Relaxed crystal structures

Ba5HgTa24O66 (P321), relaxed in r2SCAN:
{"group": "P321", "cell": {"a": 10.905, "c": 12.46}, "sites": [["Ba", "2d", "1/3", "2/3", 0.4999], ["Ba", "3e", 0.3309, 0, 0], ["Hg", "1b", 0, 0, 0.5], ["Ta", "1a", 0, 0, 0], ["Ta", "2d", "1/3", "2/3", 0.0009], ["Ta", "3f", 0.3225, 0, 0.5], ["Ta", "6g", 0.1075, 0.2164, 0.25], ["Ta", "6g", 0.1193, 0.5416, 0.2513], ["Ta", "6g", 0.2125, 0.4555, 0.7498], ["O", "2c", 0, 0, 0.2741], ["O", "2d", "1/3", "2/3", 0.2857], ["O", "2d", "1/3", "2/3", 0.7138], ["O", "6g", 0.0015, 0.3273, 0.2179], ["O", "6g", 0.0661, 0.2189, 0.404], ["O", "6g", 0.0725, 0.1662, 0.0973], ["O", "6g", 0.0783, 0.8139, 0.7525], ["O", "6g", 0.0858, 0.5761, 0.7489], ["O", "6g", 0.098, 0.4868, 0.403], ["O", "6g", 0.1649, 0.4257, 0.5967], ["O", "6g", 0.1655, 0.7445, 0.2535], ["O", "6g", 0.1689, 0.566, 0.0991], ["O", "6g", 0.2372, 0.5019, 0.9032]]}

Ba5BeTa24O66 (P1), relaxed in r2SCAN:
{"group": "P1", "cell": {"a": 11.117, "b": 10.836, "c": 12.438, "alpha": 89.79, "beta": 90.07, "gamma": 121.03}, "sites": [["Be", "1a", 0.948, 0.0148, 0.4011], ["Ba", "1a", 0.3351, 0.6631, 0.5006], ["Ba", "1a", 0.669, 0.3381, 0.4989], ["Ba", "1a", 0.3299, -0.0008, -0.0012], ["Ba", "1a", -0.0068, 0.3295, 0.0005], ["Ba", "1a", 0.6638, 0.6672, -0.0022], ["Ta", "1a", 0.0053, -0.0009, -0.0049], ["Ta", "1a", 0.3337, 0.6645, 0.0011], ["Ta", "1a", 0.6666, 0.3333, -0.0017], ["Ta", "1a", 0.3196, -0.0009, 0.4999], ["Ta", "1a", -0.0092, 0.316, 0.5046], ["Ta", "1a", 0.6832, 0.6853, 0.5023], ["Ta", "1a", 0.1069, 0.2183, 0.2473], ["Ta", "1a", 0.7724, 0.8878, 0.2406], ["Ta", "1a", 0.1218, 0.9066, 0.2514], ["Ta", "1a", 0.2089, 0.0891, 0.7449], ["Ta", "1a", 0.8893, 0.7828, 0.7469], ["Ta", "1a", 0.8923, 0.108, 0.7502], ["Ta", "1a", 0.1177, 0.5447, 0.2527], ["Ta", "1a", 0.4579, 0.5779, 0.2527], ["Ta", "1a", 0.4224, 0.8815, 0.2521], ["Ta", "1a", 0.5453, 0.1158, 0.7464], ["Ta", "1a", 0.5685, 0.4513, 0.7474], ["Ta", "1a", 0.8781, 0.4206, 0.7491], ["Ta", "1a", 0.2128, 0.445, 0.7506], ["Ta", "1a", 0.5413, 0.7526, 0.7492], ["Ta", "1a", 0.2373, 0.7828, 0.7493], ["Ta", "1a", 0.4533, 0.2173, 0.2504], ["Ta", "1a", 0.7706, 0.5547, 0.2487], ["Ta", "1a", 0.7855, 0.2456, 0.2509], ["O", "1a", -0.0083, -0.0055, 0.2815], ["O", "1a", -0.0021, 0.0019, 0.7254], ["O", "1a", 0.3309, 0.6626, 0.285], ["O", "1a", 0.6667, 0.3368, 0.7141], ["O", "1a", 0.3302, 0.6633, 0.7151], ["O", "1a", 0.6661, 0.3375, 0.2843], ["O", "1a", -0.0006, 0.3264, 0.2197], ["O", "1a", 0.6709, 0.6698, 0.2177], ["O", "1a", 0.3313, 0.9991, 0.2151], ["O", "1a", 0.3331, 0.002, 0.7824], ["O", "1a", 0.6729, 0.6716, 0.7805], ["O", "1a", 0.9992, 0.3291, 0.782], ["O", "1a", 0.0331, 0.185, 0.404], ["O", "1a", 0.7957, 0.8752, 0.4055], ["O", "1a", 0.1593, 0.9329, 0.403], ["O", "1a", 0.2304, 0.0691, 0.5954], ["O", "1a", 0.8422, 0.7793, 0.597], ["O", "1a", 0.9208, 0.1512, 0.5982], ["O", "1a", 0.0745, 0.1694, 0.0995], ["O", "1a", 0.8348, 0.9061, 0.0964], ["O", "1a", 0.0957, 0.933, 0.0981], ["O", "1a", 0.1677, 0.0718, 0.904], ["O", "1a", 0.906, 0.83, 0.9039], ["O", "1a", 0.9332, 0.0959, 0.9041], ["O", "1a", 0.09, 0.8412, 0.7509], ["O", "1a", 0.1849, 0.2582, 0.7508], ["O", "1a", 0.7335, 0.9228, 0.758], ["O", "1a", 0.8076, 0.0764, 0.2405], ["O", "1a", 0.2469, 0.1584, 0.25], ["O", "1a", 0.9318, 0.7393, 0.246], ["O", "1a", 0.0786, 0.5854, 0.7493], ["O", "1a", 0.4241, 0.5121, 0.748], ["O", "1a", 0.4977, 0.9155, 0.7471], ["O", "1a", 0.5796, 0.0832, 0.2525], ["O", "1a", 0.489, 0.4125, 0.2516], ["O", "1a", 0.9143, 0.4892, 0.2525], ["O", "1a", 0.0986, 0.4802, 0.4014], ["O", "1a", 0.5194, 0.6198, 0.4014], ["O", "1a", 0.3893, 0.8994, 0.402], ["O", "1a", 0.4906, 0.099, 0.5969], ["O", "1a", 0.6069, 0.5139, 0.5947], ["O", "1a", 0.9021, 0.3926, 0.5946], ["O", "1a", 0.1583, 0.4207, 0.5972], ["O", "1a", 0.5765, 0.7437, 0.5961], ["O", "1a", 0.2603, 0.8316, 0.5963], ["O", "1a", 0.4284, 0.1667, 0.4023], ["O", "1a", 0.7407, 0.5842, 0.401], ["O", "1a", 0.8304, 0.2583, 0.4032], ["O", "1a", 0.1665, 0.7472, 0.2521], ["O", "1a", 0.2569, 0.4108, 0.2618], ["O", "1a", 0.5739, 0.826, 0.2483], ["O", "1a", 0.7495, 0.1744, 0.7492], ["O", "1a", 0.4135, 0.2564, 0.7464], ["O", "1a", 0.8476, 0.5879, 0.7426], ["O", "1a", 0.1704, 0.562, 0.1013], ["O", "1a", 0.4305, 0.5975, 0.0997], ["O", "1a", 0.398, 0.8305, 0.0979], ["O", "1a", 0.568, 0.1683, 0.9013], ["O", "1a", 0.6039, 0.434, 0.8989], ["O", "1a", 0.8321, 0.4029, 0.9012], ["O", "1a", 0.2343, 0.4956, 0.9031], ["O", "1a", 0.4958, 0.733, 0.9037], ["O", "1a", 0.2664, 0.7606, 0.9024], ["O", "1a", 0.5036, 0.2388, 0.097], ["O", "1a", 0.7379, 0.5035, 0.0972], ["O", "1a", 0.7613, 0.2672, 0.0967]]}

Ba5BeTa24O66 (C2), relaxed in r2SCAN:
{"group": "C2", "cell": {"a": 18.508, "b": 11.139, "c": 12.425, "beta": 89.81}, "sites": [["Be", "2a", 0, 0.2111, 0], ["Ba", "4c", 0.3315, 0.336, -0.0006], ["Ba", "2b", 0, 0.6636, 0.5], ["Ba", "4c", 0.3353, 0.6633, 0.4998], ["Ta", "2a", 0, 0.6552, 0], ["Ta", "4c", 0.3391, 0.6703, -0.0033], ["Ta", "2b", 0, 0.3409, 0.5], ["Ta", "4c", 0.3332, 0.3352, 0.499], ["Ta", "4c", 0.1254, -0.0022, 0.2498], ["Ta", "4c", 0.4565, -0.0006, 0.2463], ["Ta", "4c", 0.7898, 0.0015, 0.2477], ["Ta", "4c", 0.9477, 0.1724, 0.2521], ["Ta", "4c", 0.2755, 0.177, 0.25], ["Ta", "4c", 0.6091, 0.178, 0.2492], ["Ta", "4c", 0.9431, 0.823, 0.247], ["Ta", "4c", 0.2785, 0.8252, 0.251], ["Ta", "4c", 0.6081, 0.8289, 0.2475], ["O", "4c", 0.9144, -0.0025, 0.2474], ["O", "4c", 0.2442, 0.0018, 0.2486], ["O", "4c", 0.5786, 0.002, 0.2502], ["O", "4c", 0.04, 0.1073, 0.2578], ["O", "4c", 0.3724, 0.1196, 0.2491], ["O", "4c", 0.7074, 0.1176, 0.2496], ["O", "4c", 0.043, 0.8754, 0.2481], ["O", "4c", 0.3711, 0.8921, 0.251], ["O", "4c", 0.7052, 0.8871, 0.2375], ["O", "4c", -0.002, 0.3312, 0.2247], ["O", "4c", 0.3319, 0.3325, 0.2153], ["O", "4c", 0.6695, 0.3309, 0.2153], ["O", "4c", -0.0004, 0.6667, 0.2832], ["O", "4c", 0.337, 0.6694, 0.2785], ["O", "4c", 0.665, 0.6701, 0.2813], ["O", "4c", 0.1296, 0.0341, 0.0977], ["O", "4c", 0.465, 0.0314, 0.0962], ["O", "4c", 0.8083, 0.0419, 0.0964], ["O", "4c", 0.9404, 0.1787, 0.0817], ["O", "4c", 0.2438, 0.1842, 0.0965], ["O", "4c", 0.5844, 0.1789, 0.0967], ["O", "4c", 0.9507, 0.7769, 0.0977], ["O", "4c", 0.2928, 0.7822, 0.0964], ["O", "4c", 0.6033, 0.7755, 0.0972], ["O", "4c", 0.9534, 0.2162, 0.4012], ["O", "4c", 0.2824, 0.2213, 0.4002], ["O", "4c", 0.6197, 0.2198, 0.4025], ["O", "4c", 0.9162, 0.8186, 0.4015], ["O", "4c", 0.2527, 0.8202, 0.4026], ["O", "4c", 0.5846, 0.8227, 0.4019], ["O", "4c", 0.1335, 0.9628, 0.405], ["O", "4c", 0.4639, 0.9642, 0.4048], ["O", "4c", 0.7986, 0.9649, 0.4001]]}

Ba5Ta24SiO66 (P1), relaxed in r2SCAN:
{"group": "P1", "cell": {"a": 11.172, "b": 10.869, "c": 12.428, "alpha": 89.86, "beta": 90.13, "gamma": 121.4}, "sites": [["Si", "1a", 0.9722, 0.0054, 0.4423], ["Ba", "1a", 0.3358, 0.665, 0.5004], ["Ba", "1a", 0.6689, 0.3373, 0.499], ["Ba", "1a", 0.3296, -0.001, -0.0017], ["Ba", "1a", -0.0074, 0.3293, -0.0002], ["Ba", "1a", 0.6632, 0.667, -0.0008], ["Ta", "1a", 0.0053, -0.0009, -0.005], ["Ta", "1a", 0.3343, 0.6656, 0.0007], ["Ta", "1a", 0.6664, 0.333, -0.0006], ["Ta", "1a", 0.3233, -0.0011, 0.5], ["Ta", "1a", -0.0092, 0.3224, 0.5047], ["Ta", "1a", 0.6749, 0.676, 0.5038], ["Ta", "1a", 0.1033, 0.2183, 0.2474], ["Ta", "1a", 0.7768, 0.8903, 0.2439], ["Ta", "1a", 0.1249, 0.9078, 0.2502], ["Ta", "1a", 0.2071, 0.0859, 0.744], ["Ta", "1a", 0.8862, 0.7811, 0.7466], ["Ta", "1a", 0.896, 0.1095, 0.7488], ["Ta", "1a", 0.1182, 0.5478, 0.2515], ["Ta", "1a", 0.4578, 0.5801, 0.2519], ["Ta", "1a", 0.4285, 0.885, 0.2514], ["Ta", "1a", 0.5478, 0.1125, 0.7472], ["Ta", "1a", 0.565, 0.4478, 0.7494], ["Ta", "1a", 0.8759, 0.42, 0.7503], ["Ta", "1a", 0.2139, 0.4439, 0.7505], ["Ta", "1a", 0.5415, 0.7521, 0.7499], ["Ta", "1a", 0.2337, 0.781, 0.7492], ["Ta", "1a", 0.4502, 0.2208, 0.2504], ["Ta", "1a", 0.7715, 0.5554, 0.2491], ["Ta", "1a", 0.7872, 0.2471, 0.2507], ["O", "1a", -0.0049, -0.0056, 0.2906], ["O", "1a", -0.0032, 0.0001, 0.7225], ["O", "1a", 0.332, 0.6641, 0.2835], ["O", "1a", 0.6646, 0.3351, 0.7158], ["O", "1a", 0.3296, 0.6639, 0.7164], ["O", "1a", 0.6648, 0.3363, 0.2827], ["O", "1a", -0.0002, 0.3295, 0.2187], ["O", "1a", 0.6709, 0.6694, 0.2194], ["O", "1a", 0.3353, 1.001, 0.2155], ["O", "1a", 0.3341, 0.0016, 0.7813], ["O", "1a", 0.6708, 0.6699, 0.7811], ["O", "1a", 0.9997, 0.3313, 0.7814], ["O", "1a", 0.0317, 0.1931, 0.4022], ["O", "1a", 0.7885, 0.8697, 0.4073], ["O", "1a", 0.1656, 0.9297, 0.4014], ["O", "1a", 0.2358, 0.0697, 0.5951], ["O", "1a", 0.8349, 0.772, 0.5973], ["O", "1a", 0.9211, 0.1545, 0.5961], ["O", "1a", 0.0724, 0.1686, 0.0995], ["O", "1a", 0.8383, 0.9046, 0.0989], ["O", "1a", 0.0971, 0.9346, 0.0978], ["O", "1a", 0.1673, 0.071, 0.9034], ["O", "1a", 0.9046, 0.8299, 0.9035], ["O", "1a", 0.9351, 0.0963, 0.9029], ["O", "1a", 0.0893, 0.843, 0.7502], ["O", "1a", 0.1791, 0.2545, 0.7486], ["O", "1a", 0.7361, 0.9232, 0.7558], ["O", "1a", 0.8161, 0.0797, 0.2407], ["O", "1a", 0.2444, 0.1569, 0.2502], ["O", "1a", 0.9323, 0.7408, 0.2476], ["O", "1a", 0.0747, 0.5878, 0.7502], ["O", "1a", 0.4226, 0.5114, 0.7492], ["O", "1a", 0.5036, 0.9168, 0.7475], ["O", "1a", 0.5879, 0.0795, 0.2521], ["O", "1a", 0.4858, 0.4127, 0.25], ["O", "1a", 0.9138, 0.4898, 0.2522], ["O", "1a", 0.0987, 0.4856, 0.4012], ["O", "1a", 0.5137, 0.614, 0.402], ["O", "1a", 0.3941, 0.901, 0.4014], ["O", "1a", 0.4941, 0.0981, 0.5973], ["O", "1a", 0.599, 0.5061, 0.5951], ["O", "1a", 0.9018, 0.3962, 0.5949], ["O", "1a", 0.1583, 0.4239, 0.5973], ["O", "1a", 0.5733, 0.7399, 0.5967], ["O", "1a", 0.2606, 0.8307, 0.5963], ["O", "1a", 0.4299, 0.1677, 0.4017], ["O", "1a", 0.7373, 0.5811, 0.4013], ["O", "1a", 0.8301, 0.2609, 0.4031], ["O", "1a", 0.165, 0.7471, 0.249], ["O", "1a", 0.2556, 0.4096, 0.2604], ["O", "1a", 0.577, 0.8255, 0.2484], ["O", "1a", 0.7522, 0.1759, 0.7494], ["O", "1a", 0.4081, 0.2574, 0.7488], ["O", "1a", 0.8457, 0.5874, 0.7433], ["O", "1a", 0.1708, 0.5636, 0.0999], ["O", "1a", 0.4296, 0.5974, 0.0987], ["O", "1a", 0.4011, 0.8325, 0.0972], ["O", "1a", 0.5688, 0.1674, 0.9017], ["O", "1a", 0.6028, 0.4327, 0.9003], ["O", "1a", 0.8322, 0.4042, 0.9022], ["O", "1a", 0.234, 0.4956, 0.9027], ["O", "1a", 0.4969, 0.7338, 0.904], ["O", "1a", 0.2676, 0.7614, 0.9017], ["O", "1a", 0.5036, 0.2386, 0.0976], ["O", "1a", 0.7383, 0.5042, 0.0975], ["O", "1a", 0.7615, 0.2677, 0.0963]]}

Ba5AuTa24O66 (C2), relaxed in r2SCAN:
{"group": "C2", "cell": {"a": 18.643, "b": 11.094, "c": 12.463, "beta": 90.15}, "sites": [["Au", "2a", 0, 0.2283, 0], ["Ba", "4c", 0.3353, 0.3365, -0.0005], ["Ba", "2b", 0, 0.6639, 0.5], ["Ba", "4c", 0.333, 0.6649, 0.501], ["Ta", "2a", 0, 0.6536, 0], ["Ta", "4c", 0.3318, 0.6685, 0.0002], ["Ta", "2b", 0, 0.3404, 0.5], ["Ta", "4c", 0.3349, 0.3354, 0.5006], ["Ta", "4c", 0.1232, 0, 0.2486], ["Ta", "4c", 0.4556, -0.002, 0.246], ["Ta", "4c", 0.7878, -0.0004, 0.25], ["Ta", "4c", 0.9436, 0.1737, 0.2565], ["Ta", "4c", 0.2762, 0.1773, 0.2514], ["Ta", "4c", 0.6087, 0.1746, 0.2494], ["Ta", "4c", 0.9433, 0.8236, 0.2476], ["Ta", "4c", 0.2763, 0.8265, 0.2513], ["Ta", "4c", 0.6067, 0.8244, 0.2484], ["O", "4c", 0.9136, -0.0005, 0.2483], ["O", "4c", 0.2446, 0.0018, 0.2492], ["O", "4c", 0.5785, -0.0006, 0.2501], ["O", "4c", 0.0397, 0.1142, 0.254], ["O", "4c", 0.372, 0.1176, 0.2494], ["O", "4c", 0.7052, 0.1145, 0.251], ["O", "4c", 0.0403, 0.8815, 0.2475], ["O", "4c", 0.3709, 0.8877, 0.2518], ["O", "4c", 0.7048, 0.883, 0.2414], ["O", "4c", -0.0019, 0.3304, 0.2243], ["O", "4c", 0.3326, 0.333, 0.2165], ["O", "4c", 0.6665, 0.3314, 0.2174], ["O", "4c", -0.0007, 0.6663, 0.2826], ["O", "4c", 0.333, 0.6682, 0.2823], ["O", "4c", 0.6657, 0.6694, 0.2815], ["O", "4c", 0.1321, 0.0366, 0.0965], ["O", "4c", 0.4647, 0.0302, 0.0962], ["O", "4c", 0.8024, 0.0393, 0.0966], ["O", "4c", 0.9172, 0.1943, 0.1016], ["O", "4c", 0.2479, 0.1858, 0.0971], ["O", "4c", 0.5835, 0.1774, 0.0973], ["O", "4c", 0.9514, 0.776, 0.0987], ["O", "4c", 0.2839, 0.7818, 0.0984], ["O", "4c", 0.6072, 0.7748, 0.0946], ["O", "4c", 0.9511, 0.2166, 0.4048], ["O", "4c", 0.2843, 0.2205, 0.4011], ["O", "4c", 0.6181, 0.2193, 0.4021], ["O", "4c", 0.9167, 0.8195, 0.4018], ["O", "4c", 0.2501, 0.8205, 0.4029], ["O", "4c", 0.5835, 0.8207, 0.4015], ["O", "4c", 0.1324, 0.9643, 0.4036], ["O", "4c", 0.4647, 0.964, 0.404], ["O", "4c", 0.7985, 0.9643, 0.4014]]}

Ba5Ta24O63(BO3) (P1), relaxed in r2SCAN:
{"group": "P1", "cell": {"a": 11.129, "b": 10.834, "c": 12.47, "alpha": 89.72, "beta": 90.19, "gamma": 120.99}, "sites": [["B", "1a", 0.9406, 0.0188, 0.382], ["Ba", "1a", 0.3348, 0.6619, 0.5009], ["Ba", "1a", 0.6683, 0.3379, 0.4986], ["Ba", "1a", 0.3306, -0.0009, -0.0019], ["Ba", "1a", -0.0072, 0.3297, 0.0002], ["Ba", "1a", 0.6639, 0.6672, -0.0031], ["Ta", "1a", 0.0063, -0.0024, -0.0072], ["Ta", "1a", 0.3343, 0.6638, 0.0015], ["Ta", "1a", 0.6654, 0.3321, 0], ["Ta", "1a", 0.3197, -0.0019, 0.5007], ["Ta", "1a", -0.0139, 0.3166, 0.5081], ["Ta", "1a", 0.6802, 0.6803, 0.5058], ["Ta", "1a", 0.1136, 0.2206, 0.2419], ["Ta", "1a", 0.7673, 0.89, 0.2333], ["Ta", "1a", 0.1244, 0.9028, 0.2513], ["Ta", "1a", 0.2084, 0.0882, 0.744], ["Ta", "1a", 0.889, 0.7831, 0.7457], ["Ta", "1a", 0.8922, 0.1081, 0.751], ["Ta", "1a", 0.1194, 0.5403, 0.2528], ["Ta", "1a", 0.4605, 0.5784, 0.2524], ["Ta", "1a", 0.4189, 0.8798, 0.252], ["Ta", "1a", 0.5447, 0.1156, 0.7465], ["Ta", "1a", 0.5681, 0.4503, 0.7497], ["Ta", "1a", 0.8768, 0.4203, 0.7516], ["Ta", "1a", 0.2134, 0.4445, 0.7509], ["Ta", "1a", 0.5412, 0.7532, 0.7495], ["Ta", "1a", 0.2355, 0.7813, 0.7499], ["Ta", "1a", 0.4566, 0.2162, 0.2516], ["Ta", "1a", 0.7727, 0.5567, 0.2485], ["Ta", "1a", 0.7862, 0.2479, 0.2511], ["O", "1a", -0.0126, -0.0067, 0.281], ["O", "1a", -0.0021, 0.0024, 0.7256], ["O", "1a", 0.3316, 0.6619, 0.2858], ["O", "1a", 0.6664, 0.3371, 0.7138], ["O", "1a", 0.3299, 0.6634, 0.7156], ["O", "1a", 0.668, 0.3409, 0.2852], ["O", "1a", -0.0007, 0.3242, 0.22], ["O", "1a", 0.6733, 0.6714, 0.2179], ["O", "1a", 0.3323, 1.0001, 0.2134], ["O", "1a", 0.3328, 0.0013, 0.7819], ["O", "1a", 0.6725, 0.6714, 0.7801], ["O", "1a", 0.9991, 0.3297, 0.7823], ["O", "1a", 0.0205, 0.1645, 0.4019], ["O", "1a", 0.8117, 0.9023, 0.4058], ["O", "1a", 0.1611, 0.932, 0.4012], ["O", "1a", 0.2312, 0.0691, 0.5948], ["O", "1a", 0.8415, 0.78, 0.597], ["O", "1a", 0.9208, 0.1526, 0.5998], ["O", "1a", 0.0798, 0.1722, 0.0973], ["O", "1a", 0.8337, 0.9098, 0.0923], ["O", "1a", 0.0952, 0.9341, 0.099], ["O", "1a", 0.1685, 0.0705, 0.903], ["O", "1a", 0.9065, 0.8289, 0.9032], ["O", "1a", 0.9346, 0.0967, 0.9041], ["O", "1a", 0.0894, 0.8411, 0.7495], ["O", "1a", 0.1856, 0.2579, 0.7512], ["O", "1a", 0.7339, 0.9229, 0.7589], ["O", "1a", 0.8026, 0.0779, 0.2359], ["O", "1a", 0.2478, 0.1582, 0.2511], ["O", "1a", 0.936, 0.7387, 0.2452], ["O", "1a", 0.0766, 0.5855, 0.7494], ["O", "1a", 0.4244, 0.5118, 0.7476], ["O", "1a", 0.4998, 0.917, 0.7475], ["O", "1a", 0.5764, 0.0873, 0.2528], ["O", "1a", 0.4883, 0.4119, 0.2537], ["O", "1a", 0.9173, 0.4899, 0.2539], ["O", "1a", 0.1001, 0.473, 0.4012], ["O", "1a", 0.5253, 0.6276, 0.4007], ["O", "1a", 0.3905, 0.8996, 0.4021], ["O", "1a", 0.4912, 0.099, 0.5968], ["O", "1a", 0.6045, 0.5128, 0.5933], ["O", "1a", 0.9022, 0.3955, 0.5939], ["O", "1a", 0.1575, 0.42, 0.5984], ["O", "1a", 0.5765, 0.7452, 0.5968], ["O", "1a", 0.2604, 0.8311, 0.5962], ["O", "1a", 0.4286, 0.1667, 0.4026], ["O", "1a", 0.7448, 0.59, 0.4012], ["O", "1a", 0.83, 0.2558, 0.4041], ["O", "1a", 0.1731, 0.7491, 0.2513], ["O", "1a", 0.257, 0.4129, 0.2581], ["O", "1a", 0.5718, 0.8268, 0.2451], ["O", "1a", 0.75, 0.1761, 0.7497], ["O", "1a", 0.4138, 0.2559, 0.7464], ["O", "1a", 0.8463, 0.5875, 0.7422], ["O", "1a", 0.1703, 0.5609, 0.1017], ["O", "1a", 0.4306, 0.5964, 0.0994], ["O", "1a", 0.3973, 0.8296, 0.0974], ["O", "1a", 0.5685, 0.1689, 0.9012], ["O", "1a", 0.6026, 0.4338, 0.899], ["O", "1a", 0.8321, 0.4047, 0.9015], ["O", "1a", 0.2341, 0.495, 0.903], ["O", "1a", 0.4954, 0.7324, 0.9034], ["O", "1a", 0.2656, 0.76, 0.9018], ["O", "1a", 0.5033, 0.2405, 0.0967], ["O", "1a", 0.7392, 0.5046, 0.098], ["O", "1a", 0.761, 0.2683, 0.0963]]}

Ba5BeTa24O66 (P3), relaxed in r2SCAN:
{"group": "P3", "cell": {"a": 10.886, "c": 12.451}, "sites": [["Be", "1a", 0, 0, 0.3995], ["Ba", "1b", "1/3", "2/3", 0.5003], ["Ba", "1c", "2/3", "1/3", 0.4985], ["Ba", "3d", 0.332, 0.0002, -0.0005], ["Ta", "1a", 0, 0, -0.003], ["Ta", "1b", "1/3", "2/3", 0.0018], ["Ta", "1c", "2/3", "1/3", -0.0033], ["Ta", "3d", 0.3104, 0.0033, 0.5017], ["Ta", "3d", 0.1118, 0.2208, 0.2464], ["Ta", "3d", 0.2162, 0.1104, 0.7499], ["Ta", "3d", 0.1195, 0.5382, 0.2541], ["Ta", "3d", 0.5382, 0.1206, 0.746], ["Ta", "3d", 0.2113, 0.4565, 0.7491], ["Ta", "3d", 0.4562, 0.213, 0.2498], ["O", "1a", 0, 0, 0.2679], ["O", "1a", 0, 0, 0.7309], ["O", "1b", "1/3", "2/3", 0.2878], ["O", "1c", "2/3", "1/3", 0.7099], ["O", "1b", "1/3", "2/3", 0.7115], ["O", "1c", "2/3", "1/3", 0.2874], ["O", "3d", 0.0016, 0.3256, 0.2177], ["O", "3d", 0.3255, 0.0017, 0.7824], ["O", "3d", 0.0509, 0.1812, 0.4031], ["O", "3d", 0.2217, 0.0716, 0.5996], ["O", "3d", 0.0746, 0.1675, 0.0976], ["O", "3d", 0.1676, 0.0744, 0.9055], ["O", "3d", 0.0777, 0.8096, 0.7562], ["O", "3d", 0.8093, 0.0771, 0.2433], ["O", "3d", 0.0868, 0.5728, 0.7468], ["O", "3d", 0.5736, 0.086, 0.2535], ["O", "3d", 0.1004, 0.4747, 0.402], ["O", "3d", 0.4813, 0.0958, 0.5942], ["O", "3d", 0.1648, 0.4188, 0.5956], ["O", "3d", 0.4196, 0.1645, 0.4031], ["O", "3d", 0.1655, 0.7432, 0.2568], ["O", "3d", 0.744, 0.1685, 0.746], ["O", "3d", 0.1696, 0.564, 0.1014], ["O", "3d", 0.5655, 0.1691, 0.8996], ["O", "3d", 0.2385, 0.5022, 0.9033], ["O", "3d", 0.5023, 0.2379, 0.0968]]}
